Relaxed structures: I4/m Ti4O5(101) on C2/m NbAs2(001)

2 cells of Ti4O5(101) on 3 of NbAs2(001), with [1-1-1] along [110]; the film is strained by −2.1% and −4.8% in the plane and +4.3% along its normal. The learned potential PET-MAD placed the film on the substrate, for up to three pairs of terminations. DFT then relaxed up to 6 Å on each side of the interface, with the rest of the substrate held and the rest of the film rigid, and the same atoms of each slab alone.

The interface (24 As, 12 Nb, 40 O and 32 Ti atoms), relaxed in r2SCAN+rVV10:
108
Lattice="-1.7023 4.6809 0 -8.5113 -4.6809 0 0 0 40.96" pbc="T T F"
As -8.511 -1.543 6.594
As -5.106 -1.543 6.594
As -3.404 3.138 6.594
Nb -6.808 -3.041 7.985
Nb -5.106 1.639 7.985
Nb -1.701 1.639 7.985
As -6.806 -0.386 8.539
As -3.401 -0.386 8.539
As -1.699 4.295 8.539
As -8.511 -2.551 10.084
As -5.107 -2.551 10.084
As -3.404 2.13 10.084
Nb -8.51 0.12 10.676
Nb -5.106 0.12 10.676
Nb -1.701 0.12 10.676
As -6.809 -0.718 12.54
As -3.405 -0.718 12.54
As -1.702 3.963 12.54
As -6.809 -3.13 12.928
As -5.107 1.551 12.928
As -1.702 1.551 12.928
Nb -8.548 -3.974 14.81
Nb -6.804 0.72 14.792
Nb -3.394 0.717 14.822
As -5.1 -1.287 15.383
As -3.379 3.384 15.449
As -8.555 -1.296 15.459
As -6.858 -3.314 16.774
As -5.116 1.275 16.818
As -1.66 1.301 16.92
Nb -6.866 -0.694 17.438
Nb -3.401 -0.778 17.462
Nb -1.703 3.983 17.577
As -5.133 -1.77 18.973
As -3.414 2.661 19.177
As -8.476 0.091 19.559
Ti -7.635 -2.251 19.848
Ti -3.469 -0.751 20.598
O -9.236 -2.159 21.131
O -5.114 0.406 21.083
Ti -6.768 1.588 21.098
Ti -2.292 3.919 21.083
O -6.61 -1.874 21.579
O -2.232 0.41 21.574
Ti -3.817 1.816 21.69
Ti -8.145 -0.66 21.987
O -3.792 -1.893 22.319
O -8.04 -4.274 22.481
Ti -5.402 -0.728 22.646
Ti -1.11 1.5 22.678
O -2.684 2.868 23.015
O -6.981 0.567 23.101
O -8.56 -1.743 23.739
O -4.295 0.645 23.658
Ti -5.886 1.886 24.176
Ti -1.657 4.178 24.235
O -5.786 -1.559 24.494
O -1.542 0.756 24.522
Ti -7.475 -0.507 24.938
Ti -3.233 1.85 24.902
O -7.258 -3.927 25.223
O -3.003 -1.552 25.185
Ti -4.471 -0.268 25.528
Ti -8.713 -2.641 25.563
O -6.191 0.784 25.948
O -1.946 3.094 25.995
Ti -6.109 -2.628 26.208
Ti -1.854 -0.288 26.208
O -7.685 -1.393 26.8
O -3.429 0.947 26.8
O -4.923 -1.388 27.285
O -0.667 0.952 27.285
Ti -6.499 -0.151 27.879
Ti -2.243 2.189 27.879
O -8.111 1.122 28.122
O -3.856 3.463 28.122
Ti -8.156 -2.521 28.558
Ti -3.901 -0.18 28.558
O -9.647 -1.212 28.873
O -5.391 1.129 28.873
Ti -5.193 -2.236 29.203
Ti -0.937 0.104 29.203
O -6.939 -1.139 29.582
O -2.683 1.202 29.582
Ti -8.576 0.131 29.896
Ti -4.32 2.472 29.896
O -8.484 -3.25 30.395
O -4.229 -0.909 30.395
O -7.441 1.435 31.024
O -3.185 3.775 31.024
Ti -7.313 -1.973 31.453
Ti -3.057 0.368 31.453
O -8.899 -0.717 31.812
O -4.644 1.623 31.812
Ti -4.631 -1.904 32.08
Ti -0.376 0.437 32.08
O -6.188 -0.697 32.511
O -1.933 1.643 32.511
O -7.617 -3.063 33.173
O -3.362 -0.723 33.173
Ti -7.751 0.467 33.151
Ti -3.495 2.808 33.151
Ti -9.165 -1.845 33.417
Ti -4.91 0.496 33.417
O -6.528 1.696 33.734
O -2.272 4.037 33.734
O -8.167 -0.639 34.455
O -3.911 1.701 34.455

The strained slab of I4/m Ti4O5(101) alone (40 O and 32 Ti atoms), relaxed in r2SCAN+rVV10:
72
Lattice="-1.7023 4.6809 0 -8.5113 -4.6809 0 0 0 26.88" pbc="T T F"
Ti -7.939 -2.985 6.633
Ti -3.684 -0.645 6.633
O -5.304 0.47 6.571
O -1.048 2.81 6.571
Ti -6.772 1.601 7.094
Ti -2.516 3.942 7.094
O -6.673 -1.79 7.388
O -2.417 0.551 7.388
Ti -8.312 -0.605 7.728
Ti -4.057 1.736 7.728
O -8.172 -4.105 8.314
O -3.916 -1.764 8.314
Ti -5.496 -0.537 8.379
Ti -1.24 1.803 8.379
O -7.094 0.669 8.931
O -2.838 3.01 8.931
O -8.732 -1.544 9.597
O -4.476 0.796 9.597
Ti -6.072 2.04 10.104
Ti -1.816 4.38 10.104
O -5.931 -1.404 10.317
O -1.675 0.936 10.317
Ti -7.571 -0.365 10.793
Ti -3.315 1.976 10.793
O -7.381 -3.779 11.074
O -3.125 -1.439 11.074
Ti -8.855 -2.498 11.406
Ti -4.599 -0.158 11.406
O -6.322 0.936 11.838
O -2.066 3.277 11.839
Ti -6.263 -2.473 12.061
Ti -2.008 -0.132 12.061
O -7.839 -1.238 12.653
O -3.583 1.103 12.653
O -5.077 -1.233 13.139
O -0.821 1.108 13.139
Ti -6.653 0.004 13.732
Ti -2.397 2.345 13.732
O -6.563 -3.403 13.975
O -2.308 -1.063 13.975
Ti -8.31 -2.365 14.411
Ti -4.055 -0.024 14.411
O -9.801 -1.056 14.726
O -5.545 1.284 14.726
Ti -5.347 -2.08 15.056
Ti -1.091 0.26 15.056
O -7.093 -0.983 15.436
O -2.837 1.357 15.436
Ti -8.73 0.287 15.75
Ti -4.474 2.627 15.75
O -8.638 -3.094 16.248
O -4.383 -0.754 16.248
O -5.893 -3.09 16.878
O -1.637 -0.75 16.878
Ti -7.467 -1.817 17.307
Ti -3.211 0.523 17.307
O -9.053 -0.561 17.666
O -4.798 1.779 17.666
Ti -4.786 -1.748 17.933
Ti -0.53 0.593 17.933
O -6.342 -0.541 18.364
O -2.087 1.799 18.364
O -7.771 -2.908 19.026
O -3.516 -0.567 19.026
Ti -7.905 0.623 19.005
Ti -3.65 2.963 19.005
Ti -9.319 -1.689 19.271
Ti -5.064 0.652 19.271
O -6.682 1.852 19.588
O -2.426 4.192 19.588
O -8.321 -0.484 20.309
O -4.065 1.857 20.309

The interface (24 As, 12 Nb, 40 O and 32 Ti atoms), relaxed in r2SCAN+rVV10:
108
Lattice="-1.7023 4.6809 0 -8.5113 -4.6809 0 0 0 40.96" pbc="T T F"
As -8.51 0.724 6.76
As -5.106 0.723 6.76
As -1.701 0.724 6.76
As -8.51 -2.255 7.218
As -5.106 -2.255 7.218
As -3.403 2.426 7.218
Nb -6.81 -3.043 9.241
Nb -5.108 1.637 9.241
Nb -1.704 1.637 9.241
As -6.807 -0.371 9.754
As -3.402 -0.371 9.754
As -1.7 4.31 9.754
As -8.514 -2.546 11.313
As -5.11 -2.546 11.313
As -3.407 2.135 11.313
Nb -8.511 0.115 11.87
Nb -5.107 0.115 11.87
Nb -1.702 0.115 11.87
As -6.809 -0.718 13.743
As -3.405 -0.718 13.743
As -1.702 3.963 13.743
As -6.804 -3.166 14.134
As -5.098 1.528 14.122
As -1.709 1.539 14.138
Nb -8.498 -4.006 15.992
Nb -6.795 0.67 16.009
Nb -3.435 0.736 16.018
As -8.55 -1.367 16.511
As -5.076 -1.327 16.476
As -3.452 3.408 16.522
As -6.78 -3.631 18.077
As -5.163 1.143 18.238
Nb -6.743 -1.024 18.468
Nb -1.762 3.829 18.538
Nb -3.43 -0.794 18.562
As -1.709 1.176 18.6
Ti -3.619 2.17 20.145
Ti -7.916 0.15 20.422
O -3.481 -1.226 20.692
Ti -5.16 0.019 20.727
Ti -9.319 -2.236 20.766
O -7.801 -3.441 20.892
O -2.416 3.595 21.082
Ti -2.221 0.194 21.385
O -6.672 1.279 21.362
Ti -6.516 -2.07 21.534
O -3.897 1.238 21.991
O -8.184 -1.045 22.093
Ti -9.861 0.058 22.381
Ti -5.497 2.426 22.35
O -1.21 1.38 22.737
O -5.387 -0.952 22.761
O -2.697 -0.862 23.316
O -7.029 -3.228 23.398
Ti -4.309 0.373 23.838
Ti -8.621 -1.98 23.868
O -5.926 1.606 24.17
O -1.708 3.941 24.189
Ti -5.927 -2.01 24.596
Ti -1.694 0.355 24.588
O -7.412 -0.738 24.875
O -3.166 1.632 24.874
Ti -8.872 0.547 25.224
Ti -4.632 2.917 25.198
O -8.911 -3.065 25.633
O -4.655 -0.715 25.618
Ti -6.276 0.564 25.877
Ti -2.02 2.904 25.877
O -6.149 -2.882 26.469
O -1.893 -0.541 26.469
O -9.345 -0.537 26.954
O -5.089 1.804 26.954
Ti -4.963 -1.64 27.548
Ti -0.707 0.7 27.548
O -6.575 -0.367 27.791
O -2.32 1.974 27.791
Ti -8.323 0.672 28.227
Ti -4.067 3.012 28.227
O -8.111 -2.7 28.542
O -3.855 -0.36 28.542
Ti -9.615 -1.384 28.872
Ti -5.359 0.956 28.872
O -5.403 -2.627 29.251
O -1.147 -0.287 29.251
Ti -7.04 -1.357 29.565
Ti -2.784 0.983 29.565
O -8.65 -0.058 30.064
O -4.395 2.283 30.064
O -5.905 -0.054 30.693
O -1.649 2.287 30.693
Ti -7.479 1.22 31.122
Ti -3.223 3.56 31.122
O -7.363 -2.206 31.482
O -3.107 0.135 31.482
Ti -9.053 -1.052 31.749
Ti -4.798 1.289 31.749
O -4.652 -2.186 32.18
O -0.397 0.155 32.18
Ti -6.215 -1.021 32.821
O -7.784 0.129 32.842
Ti -1.959 1.319 32.821
O -3.528 2.47 32.842
Ti -7.629 -3.333 33.086
Ti -3.374 -0.993 33.086
O -9.247 -2.133 33.403
O -4.992 0.208 33.403
O -6.631 -2.128 34.124
O -2.375 0.213 34.124

The interface (24 As, 12 Nb, 40 O and 32 Ti atoms), relaxed in r2SCAN+rVV10:
108
Lattice="-1.7023 4.6809 0 -8.5113 -4.6809 0 0 0 40.32" pbc="T T F"
As -6.819 -3.509 6.605
As -5.117 1.172 6.605
As -1.712 1.172 6.605
Nb -8.512 -1.399 6.944
Nb -5.107 -1.399 6.944
Nb -3.405 3.282 6.944
As -6.81 -1.666 8.826
As -3.405 -1.666 8.826
As -1.703 3.015 8.826
Nb -8.512 -3.756 8.987
Nb -6.81 0.925 8.987
Nb -3.405 0.925 8.987
As -8.512 0.148 10.919
As -5.108 0.148 10.919
As -1.703 0.148 10.919
As -8.511 -2.297 11.324
As -5.107 -2.297 11.324
As -3.405 2.383 11.324
Nb -6.809 -3.13 13.197
Nb -5.107 1.55 13.197
Nb -1.702 1.55 13.197
As -6.806 -0.457 13.798
As -3.4 -0.461 13.803
As -1.712 4.23 13.806
As -5.057 -2.565 15.222
As -8.525 -2.523 15.211
As -3.426 2.136 15.278
Nb -5.08 0.074 15.841
Nb -1.697 0.138 15.87
Nb -8.553 0.156 15.874
As -6.897 -1.001 17.367
As -3.25 -0.838 17.74
As -1.754 3.915 17.693
As -6.507 -3.133 18.198
As -1.632 1.558 18.188
As -5.441 0.426 18.58
Ti -8.347 -4.031 19.821
Ti -4.129 -1.821 19.803
Ti -6.837 -1.691 20.377
O -8.465 -0.532 20.357
Ti -2.598 0.59 20.373
O -4.186 1.858 20.459
O -2.728 4.115 20.849
O -5.29 -2.9 21.037
Ti -1.216 2.803 21.124
Ti -5.434 0.438 21.173
O -8.047 -2.922 21.639
O -3.794 -0.649 21.595
Ti -8.165 0.596 21.951
Ti -3.843 2.972 21.978
O -6.591 -0.719 22.369
O -2.306 1.593 22.355
O -9.253 -0.813 22.956
O -4.967 1.525 22.986
Ti -7.659 -2.064 23.482
Ti -3.39 0.264 23.464
O -6.06 -3.315 23.802
O -1.776 -0.964 23.808
Ti -6.055 0.308 24.215
Ti -1.78 2.627 24.207
O -8.821 -3.333 24.488
O -4.578 -0.977 24.478
Ti -9.062 0.062 24.828
Ti -4.817 2.419 24.83
O -7.331 -0.982 25.25
O -3.074 1.357 25.241
Ti -5.713 -2.263 25.496
Ti -1.458 0.077 25.496
O -5.84 1.183 26.088
O -1.584 3.523 26.088
O -6.9 -3.503 26.573
O -2.644 -1.163 26.573
Ti -7.026 -0.059 27.167
Ti -2.771 2.281 27.167
O -5.413 -1.333 27.41
O -1.158 1.008 27.41
Ti -9.624 -0.031 27.846
Ti -5.368 2.31 27.846
O -8.134 -1.339 28.161
O -3.878 1.001 28.161
Ti -6.63 -2.656 28.491
Ti -2.374 -0.315 28.491
O -6.586 0.928 28.87
O -2.33 3.268 28.87
Ti -9.205 -2.682 29.184
Ti -4.949 -0.342 29.184
O -7.594 -3.982 29.683
O -3.338 -1.642 29.683
O -6.084 -1.646 30.312
O -1.828 0.695 30.312
Ti -6.212 1.762 30.741
Ti -1.956 4.103 30.741
O -8.881 -1.834 31.101
O -4.626 0.506 31.101
Ti -7.191 -2.988 31.368
Ti -2.935 -0.648 31.368
O -7.336 0.486 31.799
O -3.081 2.827 31.799
Ti -5.774 -0.678 32.44
Ti -1.518 1.662 32.44
O -8.461 -4.169 32.461
O -4.205 -1.828 32.461
Ti -8.615 -0.707 32.705
Ti -4.36 1.634 32.705
O -6.997 -1.907 33.022
O -2.741 0.434 33.022
O -5.358 0.429 33.743
O -1.103 2.769 33.743
